Relaxed crystal structures

Y4Te2SeS4 (C2/m), relaxed in r2SCAN+rVV10:
{"group": "C2/m", "cell": {"a": 6.665, "b": 13.548, "c": 6.665, "beta": 104.45}, "sites": [["Y", "8j", 0.2492, 0.3429, 0.7493], ["Te", "4i", 0.3673, 0, 0.6321], ["Se", "2a", 0, 0, 0], ["S", "4g", 0, 0.2868, 0], ["S", "4h", 0, 0.2128, 0.5]]}

Y4Te7 (P-42m), relaxed in r2SCAN+rVV10:
{"group": "P-42m", "cell": {"a": 6.096, "c": 8.865}, "sites": [["Y", "4n", 0.2457, 0.2457, 0.2702], ["Te", "1a", 0, 0, 0], ["Te", "2e", 0.5, 0, 0], ["Te", "4n", 0.2532, 0.2532, 0.6306]]}

Y4Te3Se2S2 (C2/m), relaxed in r2SCAN+rVV10:
{"group": "C2/m", "cell": {"a": 6.864, "b": 13.905, "c": 6.795, "beta": 104.4}, "sites": [["Y", "8j", 0.2355, 0.3406, 0.7526], ["Te", "2a", 0, 0, 0], ["Te", "4i", 0.3761, 0, 0.6346], ["Se", "4h", 0, 0.2037, 0.5], ["S", "4g", 0, 0.2817, 0]]}

Y4Te7 (C2/m), relaxed in r2SCAN+rVV10:
{"group": "C2/m", "cell": {"a": 7.447, "b": 14.185, "c": 7.423, "beta": 109.23}, "sites": [["Y", "8j", 0.2406, 0.3492, 0.7433], ["Te", "4i", 0.3883, 0, 0.616], ["Te", "2a", 0, 0, 0], ["Te", "4g", 0, 0.2995, 0], ["Te", "4h", 0, 0.1951, 0.5]]}
